Relaxed structures: P6/mmm NdGa2(10-12) on Fd-3m LiGa(100)

1 cell of NdGa2(10-12) on 2 of LiGa(100), with [1-210] along [011]; the film is strained by +2.6% and +2.2% in the plane and −1.7% along its normal. The learned potential PET-MAD placed the film on the substrate, for up to three pairs of terminations. DFT then relaxed up to 6 Å on each side of the interface, with the rest of the substrate held and the rest of the film rigid, and the same atoms of each slab alone.

The interface (30 Ga, 16 Li and 7 Nd atoms), relaxed in r2SCAN+rVV10:
53
Lattice="4.341 0 0 0 8.682 0 0 0 38.4" pbc="T T F"
Li 2.176 4.336 6.891
Li 2.176 8.677 6.891
Ga 0 2.173 7.308
Ga 0 6.514 7.308
Ga 0.002 0 8.808
Ga 0.002 4.341 8.808
Li 2.172 2.171 8.856
Li 2.172 6.512 8.856
Li 0.003 2.172 10.4
Ga 2.171 4.34 10.43
Li 0.003 6.513 10.4
Ga 2.171 8.681 10.43
Li 0.001 0.001 11.963
Ga 2.171 2.17 11.98
Li 0.001 4.342 11.963
Ga 2.171 6.511 11.98
Ga 0 2.174 13.534
Li 2.171 8.677 13.508
Li 2.171 4.346 13.568
Ga 0 6.508 13.56
Ga 0 0.016 15.025
Li 2.17 2.14 15.084
Ga 0 4.314 15.138
Li 2.17 6.549 15.151
Ga 2.17 0.056 16.739
Li 4.34 1.961 16.68
Ga 2.17 4.284 16.673
Li 4.34 6.747 16.699
Ga 2.17 6.489 18.004
Li 4.34 4.204 18.122
Ga 2.169 2.16 18.294
Li 4.339 0.61 19.268
Ga 4.34 6.331 19.622
Ga 2.169 7.549 20.424
Nd 2.169 4.437 20.596
Ga 2.169 1.326 20.942
Ga 4.339 2.151 21.984
Nd 4.339 7.726 22.463
Ga 4.339 4.413 23.005
Ga 2.169 5.473 23.665
Nd 2.168 2.285 24.252
Ga 2.169 7.665 24.852
Ga 4.34 0.055 25.459
Nd 4.34 5.476 26.064
Ga 4.334 2.19 26.77
Ga 2.164 3.247 27.41
Nd 2.175 0.011 27.884
Ga 2.166 5.429 28.614
Ga 4.338 6.533 29.26
Nd 4.339 3.285 29.856
Ga 4.34 0.049 30.648
Ga 2.17 1.362 30.815
Nd 2.167 6.721 31.418

The slab of Fd-3m LiGa(100) alone (16 Ga and 16 Li atoms), relaxed in r2SCAN+rVV10:
32
Lattice="4.341 0 0 0 8.682 0 0 0 25.6" pbc="T T F"
Li 2.176 4.336 6.942
Li 2.176 8.677 6.942
Ga 0 2.173 7.36
Ga 0 6.514 7.36
Ga 0.002 0 8.86
Li 2.172 2.171 8.908
Ga 0.002 4.341 8.86
Li 2.172 6.512 8.908
Li 0.003 2.172 10.452
Ga 2.171 4.34 10.481
Li 0.003 6.513 10.452
Ga 2.171 8.681 10.481
Li 0.001 0.001 12.014
Ga 2.171 2.17 12.032
Li 0.001 4.342 12.014
Ga 2.171 6.511 12.032
Li 2.171 0 13.589
Ga 0 2.171 13.615
Li 2.171 4.341 13.589
Ga 0 6.512 13.615
Ga 0 0 15.153
Li 2.169 2.171 15.231
Ga 0 4.342 15.153
Li 2.17 6.512 15.231
Li 4.339 2.171 16.74
Li 4.339 6.512 16.741
Ga 2.17 0 16.801
Ga 2.17 4.342 16.801
Ga 2.168 2.171 18.276
Ga 2.169 6.512 18.277
Li 0 0.002 18.767
Li 0 4.34 18.768

The strained slab of P6/mmm NdGa2(10-12) alone (14 Ga and 7 Nd atoms), relaxed in r2SCAN+rVV10:
21
Lattice="4.341 0 0 0 8.682 0 0 0 25.6" pbc="T T F"
Ga 4.338 6.058 7.013
Ga 2.167 7.267 7.608
Nd 2.167 4.226 7.818
Ga 2.167 0.997 8.514
Ga 4.337 2.104 9.112
Nd 4.338 7.703 9.718
Ga 4.338 4.383 10.149
Ga 2.167 5.414 10.899
Nd 2.167 2.243 11.521
Ga 2.168 7.617 12.086
Ga 4.339 0.007 12.692
Nd 4.339 5.428 13.297
Ga 4.333 2.143 14.003
Ga 2.163 3.199 14.643
Nd 2.174 8.646 15.117
Ga 2.164 5.381 15.847
Ga 4.336 6.485 16.493
Nd 4.338 3.237 17.089
Ga 4.339 0.001 17.882
Ga 2.168 1.314 18.048
Nd 2.166 6.673 18.651

The interface (30 Ga, 16 Li and 7 Nd atoms), relaxed in r2SCAN+rVV10:
53
Lattice="4.341 0 0 0 8.682 0 0 0 38.4" pbc="T T F"
Li 2.176 4.336 6.783
Li 2.176 8.677 6.783
Ga 0 2.173 7.201
Ga 0 6.514 7.201
Ga 0.002 0 8.701
Li 2.172 2.171 8.749
Ga 0.002 4.341 8.701
Li 2.172 6.512 8.749
Li 0.003 2.172 10.293
Ga 2.171 4.34 10.322
Li 0.003 6.513 10.293
Ga 2.171 8.681 10.322
Li 0.001 0.001 11.855
Ga 2.171 2.17 11.873
Li 0.001 4.342 11.855
Ga 2.171 6.511 11.873
Ga 0.001 2.141 13.395
Ga 0.001 6.497 13.442
Li 2.172 0.062 13.466
Li 2.172 4.371 13.47
Ga 0.001 0.092 15.049
Ga 0.002 4.162 14.993
Li 2.172 6.639 14.987
Li 2.172 2.246 15.077
Li 0.002 6.312 16.212
Ga 2.172 0.245 16.644
Ga 2.173 4.394 16.585
Li 0.004 2.447 17.389
Ga 2.173 6.62 17.803
Li 0.002 8.208 17.776
Li 0.003 5.243 18.625
Ga 2.174 3.403 19.006
Nd 2.174 0.351 19.863
Ga 2.174 5.755 20.269
Ga 0.004 6.743 21.153
Nd 0.004 3.552 21.445
Ga 0.003 0.388 22.071
Ga 2.174 1.447 22.779
Nd 2.174 6.873 23.383
Ga 2.175 3.582 24.007
Ga 0.005 4.69 24.514
Nd 0.003 1.419 25.173
Ga 0.002 6.841 25.782
Ga 2.173 7.913 26.388
Nd 2.181 4.599 27.054
Ga 2.171 1.401 27.702
Ga 0.002 2.367 28.558
Nd 0.01 7.815 28.827
Ga 0.004 4.724 29.468
Ga 2.175 5.859 30.033
Nd 2.175 2.628 30.86
Ga 2.177 8.227 30.995
Ga 0.006 0.727 31.522

The strained slab of P6/mmm NdGa2(10-12) alone (14 Ga and 7 Nd atoms), relaxed in r2SCAN+rVV10:
21
Lattice="4.341 0 0 0 8.682 0 0 0 25.6" pbc="T T F"
Nd 2.176 0.131 7.04
Ga 2.177 5.477 7.621
Ga 0.007 6.795 7.783
Nd 0.007 3.581 8.635
Ga 0.007 0.319 9.18
Ga 2.177 1.421 9.846
Nd 2.179 6.86 10.51
Ga 2.179 3.643 11.004
Ga 0.008 4.635 11.739
Nd 0.006 1.402 12.289
Ga 0.006 6.824 12.897
Ga 2.177 7.896 13.504
Nd 2.184 4.582 14.17
Ga 2.175 1.384 14.817
Ga 0.006 2.351 15.673
Nd 0.013 7.799 15.942
Ga 0.008 4.708 16.583
Ga 2.178 5.842 17.148
Nd 2.179 2.612 17.975
Ga 2.18 8.21 18.11
Ga 0.009 0.71 18.637
